Relaxed surfaces of KCuSe2 (P4/mbm)

Miller indices refer to the conventional cell with roughly a = 7.5 Å, c = 3.6 Å. A slab's termination, or an adsorbate's site, needn't be the most stable one. Unless it was free, the lattice is the bulk crystal's, which may come from another functional.

A (100) slab (4 Cu, 4 K and 8 Se atoms), relaxed in r2SCAN:
16
Lattice="3.5437 0 0 0 7.6608 0 0 0 29.2105" pbc="T T F"
Se 1.772 5.041 7.742
Cu 0 3.927 8.776
K 0 7.634 9.025
Se 1.772 2.77 9.788
Se 1.772 6.543 11.67
K 0 3.74 12.609
Cu 0 7.61 12.763
Se 1.772 1.038 13.835
Se 1.772 4.868 15.375
Cu 0 3.78 16.447
K 0 7.57 16.602
Se 1.772 2.712 17.54
Se 1.772 6.601 19.422
K 0 3.803 20.185
Cu 0 0.097 20.434
Se 1.772 1.211 21.468

A (111) slab (16 Cu, 16 K and 32 Se atoms), relaxed in r2SCAN:
64
Lattice="10.834 0 0 0 12.9463 0 0 0 27.422" pbc="T T F"
Se 2.708 1.519 7.328
Cu 2.708 3.476 8.461
Se 8.125 5.857 8.585
Cu 2.708 12.592 8.577
K 5.511 1.697 9.106
K 10.74 1.697 9.106
K 0.018 8.179 9.147
K 5.399 8.179 9.147
Se 6.94 11.531 9.165
Se 9.311 11.531 9.165
Se 1.232 5.071 9.259
Se 4.185 5.071 9.259
Se 2.708 10.616 9.697
Se 8.125 3.884 9.909
Cu 2.708 6.09 10.751
Cu 8.125 6.033 10.9
Cu 8.125 12.608 10.902
Cu 2.708 12.509 11.024
Se 8.125 8.318 11.323
Se 2.708 1.848 11.442
K 0.113 10.381 12.134
K 5.304 10.381 12.134
K 0.022 3.873 12.195
K 5.395 3.873 12.195
Se 1.178 7.136 12.198
Se 4.239 7.136 12.198
Se 6.56 0.699 12.256
Se 9.691 0.699 12.256
Se 8.125 5.764 13.194
Se 2.708 12.299 13.387
Cu 8.125 1.625 13.729
Cu 2.708 8.075 13.693
Cu 8.125 8.065 13.656
Cu 2.708 1.635 13.766
Se 8.125 10.347 14.034
Se 2.708 3.936 14.228
Se 6.595 2.564 15.224
Se 9.656 2.564 15.224
K 5.439 5.827 15.227
K 10.812 5.827 15.227
Se 1.143 9.001 15.166
Se 4.274 9.001 15.166
K 5.53 12.265 15.288
K 10.721 12.265 15.288
Se 8.125 7.852 15.98
Se 2.708 1.381 16.099
Cu 8.125 10.137 16.398
Cu 2.708 3.666 16.522
Cu 2.708 10.038 16.52
Cu 8.125 3.61 16.671
Se 2.708 5.816 17.513
Se 8.125 12.03 17.725
Se 6.649 4.629 18.163
Se 9.602 4.629 18.163
K 5.435 1.52 18.275
K 10.816 1.52 18.275
K 0.094 8.002 18.316
K 5.323 8.002 18.316
Se 1.523 11.115 18.257
Se 3.894 11.115 18.257
Se 2.708 3.843 18.837
Cu 8.125 10.054 18.845
Cu 8.125 6.224 18.961
Se 8.125 8.181 20.094
